Relaxed structures: amorphous Sn37In27Si22Ga14 oxide

A learned potential made each cell by melting and quenching, and DFT then relaxed it at 0 K.

A cell of the glass, with its volume free (Ga5In9O63Si8Sn13), relaxed in r2SCAN+rVV10:
98
Lattice="10.7416 0 0 0 10.7416 0 0 0 10.7416" pbc="T T T"
Si 6.941 6.926 0.062
Sn 9.665 2.235 0.238
O 2.855 10.305 0.45
O 7.676 2.553 0.488
O 7.513 8.447 0.454
O 2.955 4.85 0.647
O 0.051 6.707 1.132
In 1.513 3.541 1.356
Si 1.167 7.909 1.417
O 10.156 3.812 1.458
Sn 4.484 10.648 1.503
O 6.489 6.481 1.561
In 6.07 3.217 1.688
O 9.88 1.037 1.92
In 9.111 5.536 1.983
O 0.438 9.181 1.978
O 2.574 7.492 2.085
O 5.194 8.844 2.113
Ga 3.207 5.661 2.355
O 5.417 1.386 2.484
O 7.781 10.091 2.485
Sn 7.091 8.234 2.579
O 4.631 4.364 2.721
In 1.087 0.163 2.821
O 2.165 2.091 2.829
O 7.459 4.414 2.898
Si 8.88 0.374 3.04
O 1.533 5.005 2.959
O 3.087 10.237 2.966
O 8.863 7.39 3.054
O 7.892 1.509 3.74
Sn 3.854 8.505 3.704
O 3.966 6.51 3.919
Sn 5.677 5.321 4.115
O 9.995 10.583 4.101
O 9.617 5.145 4.158
O 6.507 7.194 4.24
Ga 5.871 1.205 4.343
Si 2.67 2.092 4.424
Sn 8.401 3.365 4.387
O 10.333 2.693 4.553
O 5.103 9.836 4.634
Sn 0.716 4.405 4.656
O 6.251 3.225 4.782
Ga 9.339 6.966 4.824
O 4.123 1.605 4.908
O 1.766 0.837 5.021
O 0.348 7.433 5.005
O 2.405 3.507 5.155
O 2.536 8.835 5.317
In 10.545 0.963 5.785
O 7.593 9.114 5.96
In 3.718 10.482 6.024
O 6.436 0.908 6.111
O 5.88 5.451 6.085
Si 1.165 8.31 6.089
Ga 6.706 7.452 6.159
O 8.338 3.434 6.371
O 8.433 6.569 6.388
O 0.354 4.878 6.551
O 0.371 9.63 6.65
Si 7.347 10.466 6.779
Sn 6.331 3.605 6.852
O 5.128 8.047 6.85
O 8.858 0.345 7.068
O 1.61 7.446 7.382
In 9.169 4.889 7.681
O 0.384 1.477 7.767
O 4.721 3.028 7.809
O 3.492 0.592 7.859
Sn 1.685 5.532 7.91
O 6.551 10.28 8.238
O 7.177 4.623 8.438
Ga 4.59 7.444 8.442
Sn 10.283 10.405 8.387
O 3.558 5.898 8.511
O 2.082 3.742 8.7
Sn 5.156 1.184 8.85
O 6.927 2.1 8.776
O 10.689 5.791 8.939
Sn 1.99 1.734 8.961
O 9.341 8.736 9.062
O 3.678 8.811 9.208
O 1.388 10.37 9.208
O 9.059 3.498 9.466
In 4.044 4.195 9.631
O 5.96 6.953 9.579
Si 7.364 3.42 9.686
O 9.293 0.482 9.973
Si 2.423 9.367 9.965
O 3.708 2.045 10.085
Sn 10.077 7.245 10.062
In 7.531 10.18 10.116
O 5.958 4.041 10.507
O 1.403 8.133 10.482
O 5.669 0.221 10.636
O 8.425 6.152 10.614
O 0.933 2.071 10.696

A cell of the glass, with its volume free (Ga5In9O63Si8Sn13), relaxed in r2SCAN+rVV10:
98
Lattice="10.8597 0 0 0 10.8597 0 0 0 10.8597" pbc="T T T"
O 9.48 1.413 0.23
O 2.081 2.188 0.181
O 6.795 5.93 0.166
O 7.315 8.504 0.199
Sn 0.544 0.849 0.368
Si 0.142 5.037 0.556
In 4.475 9.84 0.574
In 7.034 1.227 0.726
Sn 3.252 6.584 0.802
O 4.843 2.002 0.981
O 9.746 5.953 1.04
Si 6.802 7.242 1.035
O 2.827 8.469 1.054
O 4.437 4.871 1.163
O 0.494 10.039 1.341
O 5.285 7.602 1.656
O 0.692 4.442 1.946
O 3.201 0.023 1.99
O 5.953 10.58 2.06
O 7.744 7.033 2.331
O 0.375 1.607 2.413
Si 8.823 5.806 2.398
O 8.121 4.353 2.461
Sn 1.927 9.48 2.619
O 7.882 1.361 2.699
O 2.847 6.08 2.73
In 4.49 1.26 3.016
Ga 1.132 3.088 3.114
Sn 4.079 4.432 3.076
Ga 9.707 1.079 3.196
O 2.95 2.813 3.202
O 5.586 3.113 3.327
O 0.597 8.184 3.392
Ga 5.061 7.648 3.55
In 0.956 6.179 3.631
In 7.351 10.129 3.595
O 9.697 6.122 3.721
O 9.466 10.242 3.818
Sn 7.507 3.134 3.907
O 3.598 8.664 3.946
O 5.145 5.852 4.152
O 0.747 4.293 4.449
O 6.511 8.382 4.379
O 9.378 2.379 4.475
O 1.644 10.237 4.606
O 4.812 0.434 4.963
Sn 10.726 9.205 5.097
O 3.052 4.922 5.203
O 8.107 4.382 5.43
O 6.908 2.091 5.525
Si 4.506 5.465 5.683
Sn 3.374 9.688 5.713
In 9.356 6.205 5.798
O 0.531 7.109 5.803
O 9.036 8.344 5.801
O 7.243 10.502 5.751
O 0.775 2.148 5.869
Si 6.076 0.813 6.038
O 5.236 4.125 6.175
Sn 1.493 4.066 6.298
Sn 9.514 2.842 6.408
Sn 7.036 8.549 6.376
O 4.729 6.746 6.557
O 7.47 6.547 6.686
O 10.424 4.607 6.802
O 5.056 9.27 6.834
O 2.546 8.284 6.902
O 0.088 10.202 6.88
Sn 6.884 4.652 7.082
O 2.962 0.152 7.225
Si 1.387 7.246 7.241
O 5.649 0.964 7.567
Sn 1.169 1.07 7.552
O 1.948 5.719 7.569
O 8.122 3.357 7.869
O 10.119 1.793 8.015
O 2.005 3.02 7.969
O 0.422 7.742 8.434
O 6.986 8.53 8.434
Ga 4.521 10.596 8.367
In 4.995 7.332 8.502
Ga 10.707 9.464 8.623
O 5.943 5.294 8.677
O 0.901 0.041 9.348
In 2.295 4.557 9.342
O 4.499 9.046 9.513
O 9.145 9.64 9.466
In 9.104 2.832 9.633
Si 7.595 9.394 9.708
O 4.048 3.332 9.798
O 3.837 6.145 9.82
O 3.872 0.566 9.953
O 6.759 10.751 10.045
O 10.712 4.065 10.167
Sn 5.689 4.404 10.448
O 7.162 3.054 10.58
Si 3.673 1.983 10.692
O 1.482 5.845 10.857

A cell of the glass, with its volume free (Ga5In11O64Si7Sn13), relaxed in r2SCAN+rVV10:
100
Lattice="10.8554 0 0 0 10.8554 0 0 0 10.8554" pbc="T T T"
O 3.067 8.136 0.238
O 9.188 10.818 0.21
O 0.677 6.113 0.393
Ga 7.869 9.135 0.363
O 0.848 1.017 0.464
O 10.74 3.705 0.56
O 2.395 3.816 0.61
O 5.056 6.436 0.628
O 0.476 9.223 0.744
In 5.279 0.496 0.901
Si 9.154 3.503 0.857
Si 10.7 10.721 0.917
O 8.366 4.873 1.088
Sn 2.493 1.772 1.29
Sn 4.293 4.477 1.357
Si 3.894 7.339 1.384
Ga 8.049 6.579 1.491
O 9.103 8.133 1.462
O 6.808 10.062 1.486
O 9.012 2.305 1.861
O 3.071 6.046 2.005
In 1.105 5.05 2.104
O 3.444 10.844 2.082
O 6.358 1.666 2.336
O 4.016 2.695 2.325
In 8.145 0.59 2.446
O 10.135 10.602 2.478
O 4.544 8.135 2.6
Sn 10.661 8.559 2.698
O 5.585 4.686 2.894
O 1.594 1.184 3.139
O 0.178 6.659 3.16
O 7.466 6.771 3.241
O 1.581 9.203 3.227
O 10.459 4.027 3.399
Si 2.42 10.557 3.353
O 2.255 4.125 3.657
Sn 5.609 2.79 3.764
In 5.392 6.645 3.775
In 0.833 2.658 4.373
O 9.493 8.557 4.391
O 7.864 0.2 4.457
Ga 10.497 5.486 4.483
O 5.063 1.086 4.896
O 2.86 10.527 4.901
O 6.204 8.409 5.046
Ga 7.921 7.161 5.052
O 7.207 3.004 5.264
O 4.722 3.751 5.332
O 3.8 6.529 5.334
Sn 6.21 10.347 5.341
Sn 2.944 4.714 5.423
O 6.464 6.043 5.65
O 9.289 6 5.715
O 1.032 5.255 5.804
Si 9.818 8.986 5.908
In 8.642 1.455 5.956
O 10.507 2.39 6.045
O 2.354 2.753 6.026
Sn 3.437 1.007 6.21
O 10.027 10.542 6.297
Sn 6.323 4.296 6.561
O 0.303 8.346 6.627
O 8.466 8.356 6.616
In 4.923 7.618 6.745
O 4.745 9.844 6.859
O 7.132 0.146 7.014
In 10.815 6.21 7.29
O 1.806 0.648 7.386
Ga 0.701 2.275 7.627
O 4.604 1.525 7.767
O 8.293 2.258 7.88
O 4.804 4.638 7.854
Sn 0.517 10.097 7.92
O 6.49 7.243 8.102
O 7.582 4.68 8.166
O 10.307 3.978 8.397
Sn 5.712 10.778 8.463
Si 8.721 3.647 8.649
Sn 8.273 7.904 8.636
O 10.456 0.955 8.688
O 4.002 7.444 8.686
O 1.898 3.163 8.8
O 1.445 6.121 8.751
O 9.611 6.511 8.958
O 1.961 9.13 9.03
O 10.058 9.073 9.045
In 3.991 2.979 9.13
O 7.552 9.725 9.318
Sn 8.527 0.851 9.389
In 5.591 5.984 9.49
Si 3.432 8.668 9.587
O 4.576 9.82 9.809
O 6.545 1.106 9.888
Sn 0.945 4.56 9.928
In 0.507 7.725 10.058
O 8.609 2.984 10.175
O 5.144 4.104 10.445
O 7.432 7.367 10.638
O 3.805 1.494 10.657

A cell of the glass, with its volume free (Ga5In9O63Si8Sn13), relaxed in r2SCAN+rVV10:
98
Lattice="10.7758 0 0 0 10.7758 0 0 0 10.7758" pbc="T T T"
O 0.469 2.719 0.074
O 8.845 1.448 0.23
O 3.208 2.161 0.32
O 0.797 5.384 0.38
O 6.461 0.08 0.541
O 8.673 9.379 0.576
O 6.025 2.908 1.11
In 5.968 5.001 1.054
O 1.172 10.114 1.089
O 6.263 7.855 1.197
O 2.112 7.209 1.254
Sn 8.156 7.269 1.394
O 10.24 7.545 1.388
Ga 10.292 9.441 1.399
O 3.77 9.951 1.573
O 7.812 5.392 1.809
In 7.559 1.799 1.853
O 2.205 4.329 1.874
Si 1.446 5.872 2.011
Ga 2.394 8.853 1.955
Sn 5.659 9.564 1.95
In 0.031 3.092 2.222
O 4.578 5.136 2.513
O 0.073 5.172 2.797
O 6.633 0.269 3.04
O 1.548 1.985 3.056
O 9.015 2.559 3.067
In 3.42 3.251 3.182
O 10.01 9.867 3.217
O 2.137 6.404 3.547
O 8.1 7.906 3.459
O 4.361 1.527 3.553
O 4.94 8.467 3.631
O 1.786 9.072 3.709
Sn 4.18 6.443 3.922
In 1.367 0.279 4.133
Si 9.386 8.673 4.135
Si 5.814 1.217 4.172
O 6.624 2.629 4.26
O 10.417 7.407 4.438
Ga 10.387 5.31 4.584
Ga 8.354 3.155 4.832
O 3.495 4.553 4.854
O 8.605 5.094 4.917
O 10.427 3.361 5.049
O 5.742 5.881 4.997
Sn 1.526 7.628 5.166
O 5.82 0.179 5.397
In 7.494 6.796 5.372
O 2.97 10.693 5.427
Sn 4.605 9.372 5.483
O 3.495 7.589 5.585
O 8.893 9.121 5.591
O 0 0.807 5.764
O 0.872 5.732 5.927
O 1.974 2.499 6.047
Si 0.367 2.364 6.124
Sn 4.96 4.37 6.139
O 8.204 1.853 6.341
O 6.248 8.387 6.298
O 4.817 2.346 6.639
O 6.846 4.203 6.747
In 9.056 10.741 6.774
O 1.152 8.626 6.858
Sn 3.192 1.173 6.999
O 4.375 10.169 7.391
O 10.652 2.994 7.583
O 7.61 6.806 7.606
Sn 6.794 2.489 7.697
Sn 0.915 4.894 7.716
O 4.394 5.397 7.746
Si 6.835 8.247 7.827
O 7.922 9.397 8.249
Si 1.499 8.197 8.375
O 1.933 0.813 8.469
O 1.544 6.579 8.621
O 9.557 0.585 8.716
O 2.199 3.802 8.673
O 10.027 5.395 8.72
Si 4.326 9.435 8.83
O 6.646 0.951 8.893
Ga 8.056 5.464 8.915
O 5.6 8.417 8.898
O 5.265 3.206 9.01
O 8.179 3.504 9.015
O 2.916 8.674 8.99
Si 4.917 4.81 9.148
O 0.304 8.609 9.428
Sn 9.814 2.434 9.453
O 6.313 5.474 9.712
O 4.219 10.636 9.887
Sn 8.002 10.62 9.938
O 8.591 6.775 10.215
Sn 10.599 6.812 10.174
In 2.245 0.417 10.462
In 5.199 1.649 10.464
O 3.988 4.977 10.479
Sn 2.27 3.894 10.634

A cell of the glass, with its volume free (Ga5In9O63Si8Sn13), relaxed in r2SCAN+rVV10:
98
Lattice="10.7384 0 0 0 10.7384 0 0 0 10.7384" pbc="T T T"
O 8.45 4.951 0.083
O 2.817 3.226 0.547
O 5.203 10.531 0.607
O 8.635 2.295 0.691
O 5.3 4.837 0.743
O 4.104 7.627 0.683
O 1.656 9.296 0.687
In 1.28 4.703 1.31
In 6.84 6.224 1.324
O 2.432 0.939 1.425
Sn 2.288 7.537 1.414
Sn 5.974 3.139 1.507
O 10.507 0.148 1.572
O 7.502 9.798 1.837
Si 6.094 10.611 1.936
Si 2.801 2.377 1.995
O 8.611 7.209 1.99
O 6.7 1.389 2.144
O 2.692 5.767 2.436
O 0.488 7.569 2.385
In 8.888 0.934 2.474
Sn 1.536 10.279 2.547
O 4.332 2.497 2.588
O 7.084 4.377 2.663
O 10.274 5.082 2.657
O 6.054 7.626 2.666
O 1.581 3.137 2.839
Si 9.968 6.695 2.777
O 2.896 8.727 3.019
O 5.207 10.322 3.281
Sn 7.826 8.544 3.443
O 9.321 2.585 3.758
Sn 4.662 8.391 3.968
O 2.598 0.756 4.087
O 0.228 10.343 4.055
Ga 2.88 5.396 4.227
O 8.299 10.461 4.192
Sn 0.167 3.722 4.251
O 9.357 7.13 4.267
In 4.624 1.341 4.516
Sn 7.717 3.907 4.49
O 3.61 3.833 4.842
O 6.771 2.234 4.861
O 1.061 5.424 4.886
O 3.925 6.739 4.895
O 6.545 8.396 4.934
Sn 1.084 0.643 5.461
O 9.41 4.496 5.48
O 6.699 5.323 5.457
Sn 7.962 0.732 5.922
O 1.121 2.71 5.879
Sn 10.236 6.365 6.006
O 4.249 8.983 6.041
O 5.921 0.264 6.055
O 0.38 8.109 6.17
O 9.917 1.104 6.463
O 3.808 1.607 6.462
Ga 6.107 9.177 6.552
Sn 3.134 3.485 6.737
Si 7.027 6.122 6.808
O 8.465 6.902 6.887
Sn 3.819 7.204 6.917
O 1.743 10.293 6.925
O 2.785 5.473 6.979
O 7.842 9.698 7.117
O 5.881 7.26 7.188
Ga 5.434 1.631 7.444
Si 1.074 8.902 7.389
O 7.355 1.968 7.478
In 10.711 2.519 7.887
O 10.603 5.563 7.908
O 4.792 3.4 7.95
O 2.215 7.889 8.005
O 7.156 5.143 8.121
O 1.945 3.406 8.461
O 10.708 9.222 8.54
Ga 8.778 9.197 8.592
In 1.775 5.762 8.797
O 5.933 0.447 8.895
O 4.09 6.384 8.998
O 9.078 3.099 9.069
In 8.857 6.077 9.072
O 4.689 8.985 9.247
O 0.715 1.277 9.407
In 5.561 4.679 9.394
O 3.475 0.731 9.487
Sn 7.67 1.582 9.459
O 8.793 0 9.677
O 8.795 7.913 9.819
Si 4.721 10.539 9.797
Ga 2.292 2.065 9.882
Si 4.803 7.52 10.005
O 6.296 6.918 10.156
O 6.246 2.736 10.274
In 0.117 10.295 10.381
Si 9.309 3.564 10.672
O 0.145 3.738 10.721
O 1.477 6.301 10.721

A cell of the glass, with its volume free (Ga4In10O63Si8Sn13), relaxed in r2SCAN+rVV10:
98
Lattice="10.7861 0 0 0 10.7861 0 0 0 10.7861" pbc="T T T"
O 8.997 1.185 0.108
O 6.754 7.818 0.373
O 6.735 10.526 0.371
In 4.752 0.602 0.561
O 10.537 4.202 0.626
In 1.792 4.607 0.588
Sn 2.5 8.033 0.665
Sn 10.537 10.458 0.651
O 4.428 9.27 0.975
O 3.546 3.898 1.407
O 9.312 6.726 1.433
O 1.179 9.275 1.377
O 6.19 4.633 1.793
Sn 4.465 5.717 1.843
O 9.027 9.501 1.76
O 2.624 6.538 1.968
In 6.649 9.164 2.005
O 10.729 1.108 2.095
Sn 10.046 5.132 2.338
O 5.164 1.508 2.427
O 8.627 3.865 2.725
O 5.464 7.227 2.745
Ga 9.409 8.066 2.781
O 8.123 1.006 2.94
Si 7.111 4.241 3.038
O 0.918 4.355 3.058
Sn 4.087 2.968 3.22
Si 9.662 0.879 3.267
O 7.697 8.036 3.565
O 5.889 10.161 3.749
O 2.471 1.9 3.767
O 4.1 4.883 3.832
O 10.147 6.697 3.798
Ga 6.579 1.138 3.867
Si 6.526 6.973 3.927
O 6.43 3.084 3.974
Ga 0.951 2.905 4.116
O 7.11 5.484 4.14
O 3.239 8.77 4.072
O 10.059 10.264 4.068
O 10.137 1.961 4.515
O 1.824 6.59 5.186
Si 2.304 8.12 5.218
Sn 4.832 9.295 5.222
O 5.787 7.362 5.319
O 0.709 8.685 5.314
O 4.429 2.714 5.372
Si 0.19 10.255 5.4
O 1.574 0.195 5.621
Ga 10.435 7.012 5.584
O 7.282 1.138 5.723
In 2.958 4.992 5.741
O 1.655 3.312 5.852
Sn 2.863 1.649 5.977
O 8.381 3.731 6.023
In 6.223 3.901 6.032
O 4.22 0.166 6.331
Sn 9.04 1.88 6.345
O 9.003 7.974 6.348
O 3.256 8.457 6.524
O 9.983 0.027 6.609
O 6.341 9.436 6.559
O 4.691 5.039 6.831
O 10.702 5.68 6.835
Sn 7.043 7.613 7.04
O 7.295 5.656 7.249
In 6.096 0.491 7.489
Sn 9.043 4.781 7.694
O 6.228 2.63 7.784
O 9.984 2.845 7.867
O 0.779 8.565 7.934
O 2.491 5.691 7.989
O 2.457 1.196 8.065
In 9.515 9.372 8.066
In 2.883 9.848 8.058
O 5.354 7.404 8.305
Sn 0.843 6.675 8.565
O 7.91 0.412 8.665
Sn 4.354 5.732 8.712
O 7.771 8.387 8.718
O 9.728 6.097 9.141
O 4.926 10.353 9.067
Si 6.523 3.293 9.26
O 8.065 3.848 9.347
Si 1.988 1.715 9.589
O 5.35 4.306 9.63
O 3.091 8.514 9.586
O 1.521 3.278 9.658
O 0.6 0.88 9.936
In 10.067 2.767 10.004
Sn 5.248 8.517 9.995
O 9.926 9.144 10.068
Si 7.592 0.765 10.235
O 6.471 2.003 10.287
In 8.66 7.465 10.403
O 1.367 6.517 10.487
O 3.08 1.394 10.685
O 4.306 6.542 10.677
